Relaxed structures from a DFT study of interstitial O in a stack of amorphous Al2O3 between Ru(0001) electrodes

They can include metastable forms and reference structures, such as a clean host or a free molecule. Learned potentials proposed many of the starting structures, and made any amorphous part.

A periodic cell (Al56O85Ru75), relaxed in r2SCAN:
216
Lattice="9.7515 0 0 0.3751 9.7442 0 0.039 -0.5959 27.3026" pbc="T T T"
Ru 3.337 0.405 0.039
Ru 8.572 1.692 0.016
Ru 1.433 2.354 0.044
Ru 4.008 2.949 0.027
Ru 9.347 4.256 0.01
Ru 0.332 6.833 0.031
Ru 2.948 7.546 0.012
Ru 5.517 8.204 0.045
Ru 5.95 1.025 0.064
Ru 2.145 4.99 0.052
Ru 8.178 3.198 2.046
Ru 6.315 5.158 2.03
Ru 7.067 7.749 2.049
Ru 2.551 9.057 2.047
Ru 7.443 0.6 2.079
Ru 0.296 1.241 2.063
Ru 2.937 1.914 2.122
Ru 5.547 2.574 2.087
Ru 1.029 3.845 2.13
Ru 3.679 4.492 2.101
Ru 8.933 5.797 2.079
Ru 1.807 6.462 2.083
Ru 4.422 7.08 2.079
Ru 9.688 8.396 2.064
Ru 5.181 9.692 2.081
Ru 3.296 0.387 4.222
Ru 5.933 1.05 4.23
Ru 8.566 1.688 4.224
Ru 1.431 2.331 4.232
Ru 4.061 2.986 4.231
Ru 6.688 3.642 4.209
Ru 9.294 4.287 4.227
Ru 2.183 4.938 4.233
Ru 4.814 5.593 4.221
Ru 7.424 6.24 4.22
Ru 0.289 6.887 4.198
Ru 2.932 7.561 4.205
Ru 5.561 8.179 4.202
Ru 8.197 8.835 4.216
Ru 1.058 9.482 4.223
Ru 4.789 -0.038 6.347
Ru 5.577 2.558 6.348
Ru 6.308 5.146 6.343
Ru 1.796 6.468 6.342
Ru 2.545 9.056 6.349
Ru 7.426 0.611 6.36
Ru 0.299 1.25 6.401
Ru 2.932 1.892 6.415
Ru 8.187 3.2 6.383
Ru 1.04 3.849 6.39
Ru 3.679 4.506 6.363
Ru 8.932 5.789 6.371
Ru 4.414 7.093 6.396
Ru 7.056 7.737 6.376
Ru 9.682 8.398 6.391
Ru 5.885 1.009 8.398
Ru 8.574 1.622 8.446
Ru 4.06 2.987 8.403
Ru 6.655 3.631 8.411
Ru 2.207 4.967 8.429
Ru 4.795 5.631 8.415
Ru 7.43 6.244 8.428
Ru 10.001 6.829 8.43
Ru 5.57 8.176 8.433
Ru 8.215 8.804 8.415
Ru 3.354 0.408 8.499
Ru 1.447 2.377 8.453
Ru 9.319 4.299 8.457
Ru 2.937 7.415 8.474
Ru 0.991 9.48 8.46
O 2.493 8.978 9.62
O 4.859 -0.065 9.934
O 6.27 3.396 10.302
O 8.641 1.137 10.499
Al 2.697 4.002 10.668
Al 7.843 7.206 10.812
O 1.574 2.495 11.038
Al 9.543 2.489 11.12
O 8.941 4.186 11.116
Al 7.125 4.429 11.375
O 7.31 8.79 11.364
O 6.605 6.12 11.644
Al 5.276 -0.073 11.675
O 4.006 3.633 11.887
Al 7.896 0.48 11.991
O 1.881 5.034 11.954
O 9.109 6.771 12.147
Al 9.919 5.207 12.218
O 3.933 1.037 12.429
O 6.333 1.206 12.377
Al 2.354 1.787 12.458
O 9.141 1.956 12.794
Al 5.345 2.662 12.759
O 4.955 8.441 12.788
O 6.907 3.647 12.931
Al 5.709 6.836 13.018
O 1.628 0.356 13.205
Al 3.122 4.564 13.243
O 9.021 9.242 13.307
O 4.293 5.936 13.474
Al 8.766 7.575 13.736
Al 3.676 9.442 13.675
O 2.373 2.922 13.782
O 9.48 4.497 13.804
Al 9.755 0.671 14.032
Al 8.187 3.205 14.167
O 7.066 7.196 14.223
O 4.856 3.187 14.418
O 2.35 5.237 14.749
O 10.016 7.001 14.892
O 3.273 8.169 14.944
O 8.552 1.637 15.113
Al 0.642 5.225 15.147
O 3.701 0.73 15.178
Al 3.341 2.498 15.243
Al 3.639 6.395 15.195
O 0.565 -0.139 15.561
O 7.36 4.016 15.601
O 5.281 5.947 15.825
Al 5.569 4.138 15.883
Al 6.658 7.302 16.004
Al 1.23 7.915 16.104
O 1.885 2.319 16.414
O 7.962 8.649 16.425
Al 3.862 9.201 16.37
Al 7.754 0.699 16.468
O 3.972 3.556 16.618
O 9.796 4.76 16.646
O 6.243 1.415 16.84
O 2.58 6.797 16.751
Al 0.899 0.986 16.873
O 5.317 8.35 16.872
Al 8.142 4.589 17.154
O 7.531 6.349 17.342
O 2.147 -0.187 17.59
O 0.473 8.009 17.721
O 9.093 1.182 17.756
Al 2.69 3.093 17.808
O 6.19 3.989 17.81
Al 8.528 7.676 18.11
Al 5.646 2.277 18.166
Al 2.988 6.257 18.348
Al 5.655 7.882 18.542
O 3.916 1.969 18.649
O 4.732 6.36 18.604
O 8.64 3.942 18.836
O 2.558 4.639 18.812
O 1.257 2.557 18.997
O 7.234 8.573 19.023
Al 1.543 8.748 18.981
Al 9.232 2.26 19.213
Al 5.635 4.99 19.16
O 6.623 1.67 19.613
O 2.555 7.425 19.576
O 4.912 8.915 19.731
O 9.05 6.795 19.768
Al 1.67 3.875 20.138
O 10.052 9.158 20.146
Al 8.519 5.135 20.231
O 6.756 5.858 20.175
Al 6.134 0.008 20.268
Al 3.425 1.464 20.262
O 5.03 3.839 20.277
O 2.247 0.154 20.464
Al 3.586 8.235 20.811
Al 6.264 2.877 20.934
O 9.423 1.82 21.034
Al 8.899 8.067 21.059
O 2.7 2.871 21.151
O 7.781 3.806 21.198
O 0.533 4.752 21.158
O 4.819 1.007 21.295
Al 0.72 0.362 21.549
O 7.267 -0.428 21.571
O 4.881 7.3 21.804
Al 6.301 6.216 21.85
O 7.96 6.779 22.288
O 2.591 8.077 22.308
Al 8.426 2.602 22.362
O 6.497 2.364 22.605
O 9.889 8.795 22.577
Al 2.649 2.718 22.886
Al 0.597 4.792 22.948
O 1.65 1.267 23.012
Al 5.028 0.934 23.064
O 5.952 5.057 23.136
Al 7.945 -0.167 23.333
Al 4.124 7.743 23.402
O 4.212 2.432 23.584
O 9.111 3.757 23.568
O 2.142 4.233 23.584
Al 1.45 7.766 23.64
O 3.782 -0.226 23.728
O 8.667 1.388 23.702
O 0.402 6.34 23.726
Al 5.657 3.446 23.885
O 6.288 0.21 23.968
Al 8.462 6.698 24.006
O 2.964 6.755 24.352
O 5.623 7.43 24.37
Al 2.277 0.399 24.454
O 8.273 8.302 24.663
Al 5.924 5.793 24.883
Al 8.556 2.677 25
Al 2.881 5.123 25.033
O 1.511 8.938 24.964
O 4.626 4.598 25.109
O 6.809 3.039 25.151
O 7.645 5.702 25.152
Al 6.547 8.733 25.206
O 2.811 1.345 25.824
Ru 1.107 8.857 27.228
Ru 6.718 3.019 27.271
Ru 4.809 4.952 27.299
Ru 7.526 5.667 27.287
Ru 8.252 8.276 27.291

A periodic cell (Al56O85Ru75), relaxed in r2SCAN:
216
Lattice="9.7515 0 0 0.3751 9.7442 0 0.039 -0.5959 27.3026" pbc="T T T"
Ru 3.34 0.376 0.026
Ru 8.571 1.666 0.011
Ru 1.435 2.33 0.046
Ru 4.013 2.923 0.028
Ru 9.349 4.229 0.008
Ru 2.144 4.965 0.048
Ru 0.333 6.809 0.031
Ru 2.947 7.525 0.003
Ru 5.522 8.177 0.044
Ru 5.949 1 0.064
Ru 8.177 3.172 2.043
Ru 6.318 5.132 2.027
Ru 7.069 7.725 2.047
Ru 7.448 0.572 2.075
Ru 0.304 1.212 2.059
Ru 2.935 1.88 2.119
Ru 5.555 2.546 2.083
Ru 1.034 3.816 2.131
Ru 3.683 4.464 2.094
Ru 8.939 5.776 2.078
Ru 1.808 6.438 2.078
Ru 4.423 7.058 2.073
Ru 9.693 8.369 2.061
Ru 2.552 9.032 2.055
Ru 5.182 9.668 2.075
Ru 3.299 0.359 4.219
Ru 5.945 1.022 4.222
Ru 8.57 1.664 4.211
Ru 1.44 2.3 4.24
Ru 4.066 2.956 4.217
Ru 6.688 3.614 4.199
Ru 9.297 4.261 4.217
Ru 2.183 4.903 4.228
Ru 4.826 5.562 4.208
Ru 7.431 6.209 4.213
Ru 0.291 6.865 4.213
Ru 2.938 7.528 4.205
Ru 5.562 8.153 4.21
Ru 8.196 8.81 4.212
Ru 1.062 9.453 4.234
Ru 4.794 -0.074 6.324
Ru 5.579 2.53 6.344
Ru 3.69 4.462 6.339
Ru 6.319 5.112 6.333
Ru 1.78 6.441 6.32
Ru 7.431 0.591 6.356
Ru 0.302 1.224 6.394
Ru 2.928 1.87 6.402
Ru 8.189 3.173 6.381
Ru 1.024 3.807 6.386
Ru 8.94 5.769 6.37
Ru 4.439 7.067 6.357
Ru 7.049 7.704 6.379
Ru 9.688 8.363 6.382
Ru 2.542 9.028 6.404
Ru 3.312 0.342 8.449
Ru 5.874 0.975 8.396
Ru 8.558 1.6 8.443
Ru 4.052 2.944 8.402
Ru 6.658 3.611 8.413
Ru 2.207 4.936 8.383
Ru 4.761 5.574 8.402
Ru 7.439 6.212 8.423
Ru 10.003 6.859 8.449
Ru 2.909 7.423 8.425
Ru 5.547 8.19 8.42
Ru 8.198 8.784 8.405
Ru 1.077 9.449 8.428
Ru 1.468 2.3 8.473
Ru 9.302 4.293 8.456
O 4.774 -0.064 9.944
O 3.36 5.831 9.93
O 6.268 3.403 10.306
O 8.681 1.151 10.487
Al 2.787 4.213 10.707
Al 7.846 7.22 10.813
O 1.597 2.58 11.016
Al 9.57 2.517 11.117
O 8.934 4.206 11.115
O 7.312 8.819 11.328
Al 7.112 4.444 11.38
O 6.596 6.142 11.638
Al 5.278 -0.044 11.66
O 4.017 3.682 11.914
Al 7.908 0.503 11.972
O 1.854 5.061 12.027
Al 9.896 5.219 12.244
O 9.092 6.785 12.158
O 3.957 1.095 12.44
O 6.347 1.229 12.358
Al 2.375 1.852 12.428
O 9.147 1.978 12.783
Al 5.339 2.673 12.766
O 4.95 8.477 12.773
O 6.903 3.665 12.939
Al 5.692 6.864 13.007
O 1.644 0.4 13.169
Al 3.119 4.584 13.287
O 9.031 9.262 13.29
O 4.28 5.971 13.489
Al 3.304 -0.261 13.671
Al 8.758 7.601 13.741
O 2.37 2.942 13.793
O 9.466 4.513 13.829
Al 9.767 0.698 14.01
Al 8.177 3.224 14.177
O 7.052 7.226 14.218
O 4.848 3.219 14.424
O 2.356 5.247 14.798
O 10.016 7.023 14.891
O 3.281 8.199 14.933
O 8.551 1.652 15.103
O 3.699 0.755 15.184
Al 0.638 5.245 15.163
Al 3.639 6.43 15.204
Al 3.338 2.519 15.252
O 0.578 -0.113 15.544
O 7.353 4.032 15.614
O 5.276 5.966 15.835
Al 5.564 4.16 15.888
Al 6.651 7.326 16.002
Al 1.218 7.943 16.105
O 1.878 2.35 16.419
O 7.962 8.67 16.414
Al 3.856 9.219 16.369
Al 7.752 0.72 16.462
O 3.986 3.555 16.638
O 9.783 4.803 16.665
O 6.243 1.436 16.839
O 2.583 6.848 16.758
Al 0.897 1.009 16.865
O 5.314 8.372 16.872
Al 8.13 4.612 17.167
O 7.518 6.377 17.347
O 2.142 -0.158 17.59
O 9.092 1.206 17.75
O 0.466 8.042 17.721
Al 2.69 3.107 17.817
O 6.192 4.009 17.826
Al 8.524 7.697 18.113
Al 5.636 2.296 18.161
Al 2.981 6.28 18.35
Al 5.656 7.896 18.541
O 4.724 6.378 18.606
O 3.912 1.985 18.662
O 8.639 3.957 18.844
O 2.555 4.659 18.812
O 1.258 2.574 19.003
O 7.231 8.597 19.021
Al 1.542 8.776 18.985
Al 9.235 2.278 19.212
Al 5.625 5.01 19.169
O 6.603 1.69 19.618
O 2.544 7.443 19.579
O 4.907 8.923 19.731
O 9.048 6.813 19.767
Al 1.672 3.894 20.142
O 10.042 9.179 20.145
Al 8.518 5.154 20.234
O 6.754 5.879 20.174
Al 6.124 0.024 20.272
Al 3.417 1.473 20.27
O 5.02 3.871 20.299
O 2.237 0.164 20.466
Al 3.583 8.244 20.815
Al 6.263 2.905 20.933
O 9.417 1.837 21.034
Al 8.893 8.083 21.058
O 2.694 2.883 21.157
O 7.778 3.829 21.206
O 0.533 4.77 21.16
O 4.801 1.002 21.305
Al 0.71 0.378 21.549
O 7.261 -0.416 21.572
O 4.879 7.308 21.809
Al 6.298 6.223 21.852
O 7.957 6.788 22.289
O 2.59 8.079 22.313
Al 8.418 2.614 22.363
O 6.491 2.373 22.599
O 9.885 8.805 22.577
Al 2.646 2.725 22.89
Al 0.595 4.801 22.949
O 1.646 1.274 23.014
Al 5.019 0.936 23.068
O 5.949 5.064 23.138
Al 7.94 -0.158 23.334
Al 4.12 7.745 23.408
O 4.207 2.436 23.59
O 9.109 3.766 23.567
O 2.139 4.24 23.587
Al 1.445 7.772 23.64
O 3.777 -0.225 23.737
O 8.663 1.397 23.702
O 0.399 6.347 23.73
Al 5.653 3.45 23.883
O 6.284 0.217 23.969
Al 8.458 6.704 24.006
O 2.961 6.76 24.363
O 5.619 7.432 24.38
Al 2.269 0.402 24.453
O 8.268 8.308 24.664
Al 5.924 5.794 24.884
Al 8.555 2.69 24.998
Al 2.879 5.124 25.037
O 1.505 8.941 24.964
O 6.806 3.039 25.148
O 4.625 4.599 25.11
O 7.646 5.702 25.151
Al 6.543 8.739 25.206
O 2.808 1.34 25.825
Ru 1.108 8.839 27.221
Ru 6.717 2.997 27.265
Ru 4.808 4.922 27.298
Ru 7.53 5.643 27.283
Ru 8.255 8.249 27.286

A periodic cell (Al56O85Ru75), relaxed in r2SCAN:
216
Lattice="9.7515 0 0 0.3751 9.7442 0 0.039 -0.5959 27.3026" pbc="T T T"
Ru 3.383 0.349 0.002
Ru 5.993 0.982 0.04
Ru 1.472 2.305 0.019
Ru 4.053 2.901 0.001
Ru 2.18 4.939 0.024
Ru 0.376 6.784 0.003
Ru 5.566 8.147 0.029
Ru 0.346 1.195 2.038
Ru 8.221 3.145 2.023
Ru 6.358 5.11 2.01
Ru 7.111 7.707 2.026
Ru 9.736 8.349 2.028
Ru 2.599 9.014 2.029
Ru 7.49 0.554 2.054
Ru 2.977 1.863 2.096
Ru 5.594 2.524 2.061
Ru 1.077 3.791 2.109
Ru 3.722 4.44 2.073
Ru 8.984 5.752 2.052
Ru 1.852 6.415 2.054
Ru 4.463 7.035 2.053
Ru 5.226 9.649 2.054
Ru 3.345 0.347 4.194
Ru 5.991 1.004 4.198
Ru 8.606 1.644 4.193
Ru 1.485 2.278 4.221
Ru 4.106 2.94 4.197
Ru 6.731 3.594 4.175
Ru 9.337 4.234 4.188
Ru 2.232 4.887 4.194
Ru 4.866 5.542 4.179
Ru 7.471 6.192 4.183
Ru 0.345 6.842 4.182
Ru 2.981 7.51 4.168
Ru 5.603 8.136 4.177
Ru 8.239 8.798 4.179
Ru 1.108 9.442 4.197
Ru 4.851 -0.092 6.295
Ru 5.621 2.5 6.333
Ru 3.727 4.461 6.325
Ru 6.345 5.089 6.317
Ru 8.988 5.739 6.291
Ru 1.863 6.415 6.282
Ru 4.477 7.049 6.341
Ru 7.077 7.703 6.323
Ru 9.749 8.358 6.313
Ru 7.473 0.574 6.353
Ru 0.336 1.21 6.366
Ru 2.976 1.858 6.377
Ru 8.235 3.16 6.358
Ru 1.078 3.81 6.352
Ru 2.595 9.012 6.352
Ru 7.493 6.22 8.327
Ru 8.258 8.726 8.338
Ru 3.341 0.33 8.424
Ru 5.923 0.957 8.389
Ru 8.598 1.608 8.439
Ru 1.481 2.293 8.431
Ru 4.099 2.973 8.378
Ru 6.688 3.597 8.379
Ru 9.39 4.23 8.416
Ru 2.249 4.918 8.382
Ru 4.867 5.567 8.373
Ru 0.348 6.836 8.37
Ru 2.935 7.454 8.369
Ru 5.548 8.167 8.405
Ru 1.159 9.45 8.384
O 8.669 7.163 9.84
O 4.775 -0.038 9.93
O 6.226 3.615 10.283
O 8.581 1.27 10.512
Al 2.584 4.151 10.699
O 1.499 2.63 11.068
Al 9.465 2.659 11.105
O 8.885 4.387 11.203
Al 7.888 7.406 11.342
Al 7.077 4.573 11.413
O 7.207 8.969 11.455
O 6.538 6.267 11.648
Al 5.182 0.05 11.682
O 3.916 3.761 11.904
Al 7.817 0.663 12.028
O 1.782 5.162 12.025
O 6.231 1.381 12.349
O 3.842 1.125 12.43
Al 9.835 5.364 12.397
Al 2.278 1.885 12.457
O 9.033 6.911 12.582
O 9.052 2.095 12.79
Al 5.271 2.82 12.757
O 4.839 8.532 12.78
O 6.837 3.797 12.964
Al 5.573 6.922 13.02
O 1.553 0.448 13.209
Al 3.014 4.647 13.286
O 8.926 9.4 13.343
O 4.181 6.022 13.514
Al 3.214 -0.218 13.688
O 2.308 2.988 13.805
O 9.459 4.546 13.932
Al 9.703 0.798 14.031
Al 8.136 3.313 14.184
O 6.887 7.203 14.223
Al 8.605 7.882 14.205
O 4.787 3.28 14.429
O 2.288 5.272 14.837
O 3.199 8.243 14.998
O 8.539 1.77 15.129
O 9.999 7.087 15.06
O 3.665 0.795 15.188
Al 3.563 6.452 15.242
Al 3.291 2.563 15.251
Al 0.582 5.322 15.271
O 0.498 -0.05 15.567
O 7.291 4.09 15.627
Al 5.507 4.196 15.888
O 5.192 5.984 15.882
O 7.914 8.718 15.892
Al 6.549 7.34 15.981
Al 1.264 8.027 16.171
Al 7.731 0.717 16.368
O 1.852 2.374 16.432
Al 3.864 9.274 16.39
O 3.966 3.56 16.662
O 6.228 1.386 16.849
O 9.714 4.852 16.764
O 2.559 6.841 16.813
Al 0.845 1.055 16.887
O 5.304 8.394 16.898
Al 8.056 4.6 17.203
O 7.473 6.452 17.367
O 2.09 -0.176 17.563
O 9.033 1.183 17.752
Al 2.683 3.088 17.835
O 6.196 4.003 17.84
O 0.401 8.075 17.757
Al 5.651 2.273 18.166
Al 8.594 7.511 18.323
Al 2.991 6.241 18.375
Al 5.702 7.835 18.534
O 3.913 1.94 18.643
O 4.735 6.337 18.637
O 2.542 4.624 18.847
O 8.6 3.925 18.88
O 1.218 2.531 18.994
O 7.291 8.576 18.952
Al 1.544 8.775 19.004
Al 9.172 2.23 19.23
Al 5.622 4.965 19.214
O 6.656 1.649 19.604
O 2.548 7.43 19.571
O 4.97 8.87 19.738
O 9.079 6.721 19.869
Al 1.636 3.833 20.15
Al 6.178 -0.02 20.246
O 6.764 5.831 20.21
O 10.06 9.098 20.203
Al 3.439 1.454 20.265
O 5.023 3.779 20.286
Al 8.509 5.06 20.309
O 2.259 0.138 20.433
Al 3.602 8.211 20.796
O 9.419 1.774 21.047
Al 6.242 2.806 20.962
O 2.688 2.839 21.15
O 7.756 3.742 21.237
O 0.51 4.696 21.188
Al 8.928 8.022 21.157
O 4.851 1.007 21.273
Al 0.74 0.323 21.576
O 7.643 9.262 21.578
O 4.859 7.243 21.774
Al 6.302 6.2 21.892
O 7.977 6.739 22.318
O 2.584 8.082 22.291
Al 8.426 2.546 22.387
O 6.501 2.296 22.631
O 9.889 8.755 22.623
Al 2.659 2.683 22.888
O 1.665 1.227 23.007
Al 0.6 4.743 22.979
Al 5.065 0.908 23.058
O 5.957 5.005 23.13
Al 7.953 -0.208 23.379
Al 4.137 7.71 23.374
O 4.222 2.395 23.573
O 9.117 3.706 23.583
O 2.154 4.195 23.583
Al 1.476 7.721 23.647
O 3.809 -0.261 23.694
O 8.686 1.34 23.72
O 0.417 6.301 23.737
Al 5.662 3.413 23.901
O 6.299 0.162 23.985
Al 8.478 6.656 24.04
O 2.987 6.712 24.311
O 5.666 7.381 24.274
Al 2.31 0.357 24.444
O 8.279 8.257 24.7
Al 5.924 5.771 24.898
Al 8.571 2.631 25.022
Al 2.898 5.089 25.03
O 1.551 8.896 24.958
O 6.82 2.984 25.148
O 4.638 4.554 25.097
O 7.648 5.635 25.139
Al 6.523 8.669 25.205
O 2.853 1.309 25.799
Ru 1.154 8.817 27.209
Ru 8.654 1.05 27.292
Ru 6.752 2.971 27.255
Ru 9.433 3.616 27.295
Ru 4.852 4.904 27.281
Ru 7.569 5.619 27.269
Ru 3.031 6.908 27.286
Ru 8.294 8.224 27.253

A periodic cell (Al56O85Ru75), relaxed in r2SCAN:
216
Lattice="9.7515 0 0 0.3751 9.7442 0 0.039 -0.5959 27.3026" pbc="T T T"
Ru 6.082 0.936 0.032
Ru 1.557 2.255 0.014
Ru 2.265 4.88 0.021
Ru 5.662 8.084 0.016
Ru 7.586 0.498 2.043
Ru 0.438 1.136 2.027
Ru 8.314 3.088 2.009
Ru 6.453 5.049 2.001
Ru 9.077 5.693 2.033
Ru 1.945 6.355 2.038
Ru 4.557 6.986 2.048
Ru 7.204 7.652 2.008
Ru 9.826 8.295 2.011
Ru 2.689 8.957 2.021
Ru 5.315 9.592 2.046
Ru 3.073 1.801 2.086
Ru 5.685 2.466 2.054
Ru 1.172 3.734 2.103
Ru 3.811 4.377 2.066
Ru 0.448 6.78 4.147
Ru 3.446 0.279 4.195
Ru 6.082 0.942 4.181
Ru 8.708 1.578 4.179
Ru 1.584 2.214 4.208
Ru 4.202 2.876 4.19
Ru 6.829 3.525 4.169
Ru 9.435 4.177 4.175
Ru 2.339 4.827 4.194
Ru 4.955 5.483 4.158
Ru 7.575 6.138 4.153
Ru 3.095 7.444 4.163
Ru 5.708 8.071 4.168
Ru 8.336 8.728 4.165
Ru 1.205 9.378 4.189
Ru 7.584 0.501 6.341
Ru 0.451 1.14 6.349
Ru 5.724 2.426 6.309
Ru 8.357 3.078 6.329
Ru 1.199 3.731 6.331
Ru 3.838 4.394 6.312
Ru 6.465 5.024 6.283
Ru 9.096 5.671 6.275
Ru 1.962 6.357 6.277
Ru 7.199 7.638 6.283
Ru 9.845 8.302 6.3
Ru 2.706 8.937 6.335
Ru 5.33 9.57 6.313
Ru 3.068 1.784 6.385
Ru 4.59 6.983 6.368
Ru 6.803 3.554 8.328
Ru 7.637 6.034 8.29
Ru 0.507 6.743 8.335
Ru 8.442 8.756 8.35
Ru 3.454 0.246 8.407
Ru 6.022 0.9 8.382
Ru 8.687 1.528 8.438
Ru 1.568 2.227 8.422
Ru 4.219 2.898 8.361
Ru 9.504 4.233 8.373
Ru 2.333 4.84 8.371
Ru 4.993 5.403 8.39
Ru 3.056 7.396 8.366
Ru 1.225 9.354 8.372
Ru 5.669 8.108 8.465
O 7.471 7.504 9.625
O 4.795 -0.02 9.962
O 5.912 4.078 10.083
O 8.474 1.327 10.537
Al 2.464 4.202 10.711
O 1.389 2.687 11.094
Al 9.35 2.726 11.109
O 8.705 4.433 11.208
Al 7.647 7.491 11.346
Al 6.886 4.662 11.394
Al 5.074 0.131 11.737
O 6.361 6.331 11.727
O 7.074 9.052 11.67
O 3.785 3.825 11.939
O 1.64 5.22 12.017
Al 7.717 0.754 12.072
O 6.12 1.518 12.283
Al 9.685 5.437 12.355
O 8.935 7.015 12.421
O 3.744 1.21 12.479
Al 2.178 1.971 12.49
O 8.935 2.19 12.81
Al 5.122 2.88 12.808
O 4.701 8.611 12.842
O 6.686 3.865 12.934
Al 5.438 7 13.085
O 1.452 0.54 13.245
Al 2.86 4.739 13.294
O 8.489 -0.247 13.37
O 4.044 6.09 13.548
Al 3.087 -0.143 13.738
O 2.204 3.07 13.844
O 9.31 4.661 13.91
Al 9.611 0.899 14.074
Al 8.012 3.394 14.163
O 6.805 7.264 14.235
Al 8.494 7.996 14.209
O 4.703 3.313 14.481
O 2.148 5.357 14.841
O 9.899 7.185 15.017
O 8.428 1.861 15.143
O 3.051 8.311 15.056
O 3.568 0.858 15.223
Al 3.192 2.635 15.286
Al 0.443 5.417 15.25
Al 3.448 6.501 15.28
O 0.403 0.037 15.6
O 7.191 4.173 15.609
Al 5.415 4.258 15.917
O 5.098 6.052 15.885
O 7.816 8.795 15.888
Al 6.465 7.402 15.992
Al 1.203 8.096 16.142
Al 7.65 0.789 16.389
Al 3.786 9.344 16.435
O 1.768 2.428 16.462
O 3.855 3.662 16.684
O 9.601 4.958 16.756
O 2.471 6.869 16.842
Al 0.767 1.112 16.939
O 6.148 1.449 16.886
O 5.222 8.447 16.917
Al 7.959 4.647 17.201
O 7.371 6.515 17.381
O 2.014 -0.122 17.597
O 10.083 8.117 17.738
O 8.943 1.23 17.769
O 6.133 4.06 17.822
Al 2.615 3.125 17.863
Al 5.606 2.331 18.225
Al 8.54 7.536 18.324
Al 2.934 6.256 18.389
Al 5.653 7.867 18.54
O 3.854 1.956 18.636
O 4.681 6.368 18.66
O 8.528 3.964 18.876
O 2.484 4.646 18.887
O 1.139 2.553 19.005
O 7.246 8.604 18.96
Al 1.479 8.783 18.996
Al 5.586 5.003 19.225
Al 9.072 2.261 19.256
O 6.68 1.667 19.615
O 2.494 7.457 19.573
O 4.931 8.911 19.747
O 9.04 6.744 19.861
O 5.022 3.73 20.215
Al 1.585 3.829 20.173
O 6.726 5.839 20.236
O 10.023 9.123 20.21
Al 6.165 -0.003 20.254
Al 3.423 1.456 20.269
Al 8.471 5.085 20.323
O 2.236 0.155 20.47
Al 3.562 8.226 20.792
Al 6.231 2.807 20.981
O 9.395 1.788 21.065
O 2.669 2.848 21.152
O 7.743 3.746 21.244
O 0.478 4.717 21.201
Al 8.911 8.031 21.166
O 4.86 1.049 21.27
Al 0.716 0.345 21.586
O 7.614 9.261 21.597
O 4.826 7.237 21.739
Al 6.286 6.229 21.923
O 7.987 6.729 22.313
O 2.568 8.063 22.297
Al 8.415 2.556 22.404
O 6.507 2.291 22.645
O 9.881 8.762 22.629
Al 2.664 2.685 22.891
O 1.664 1.235 23.024
Al 0.602 4.747 22.987
Al 5.081 0.911 23.062
O 5.949 4.99 23.118
Al 4.132 7.699 23.346
Al 7.95 -0.204 23.399
O 4.229 2.395 23.575
O 9.124 3.707 23.591
O 2.162 4.201 23.58
O 3.819 -0.271 23.66
O 8.692 1.34 23.728
Al 1.476 7.72 23.656
O 0.425 6.3 23.753
Al 5.672 3.414 23.918
O 6.299 0.17 24.023
Al 8.483 6.646 24.037
O 5.708 7.366 24.169
O 3.009 6.708 24.323
Al 2.335 0.351 24.437
O 8.283 8.244 24.701
Al 5.926 5.791 24.909
Al 8.595 2.629 25.028
Al 2.92 5.079 25.027
O 1.573 8.894 24.962
O 4.663 4.545 25.102
O 7.654 5.611 25.122
O 6.841 2.964 25.151
Al 6.514 8.625 25.194
O 2.931 1.262 25.799
Ru 6.826 2.921 27.25
Ru 8.371 8.171 27.246
Ru 1.239 8.763 27.198
Ru 3.51 -0.306 27.291
Ru 8.739 0.997 27.279
Ru 4.184 2.248 27.296
Ru 9.521 3.56 27.276
Ru 4.931 4.853 27.282
Ru 7.645 5.566 27.254
Ru 0.503 6.136 27.287
Ru 3.115 6.858 27.275
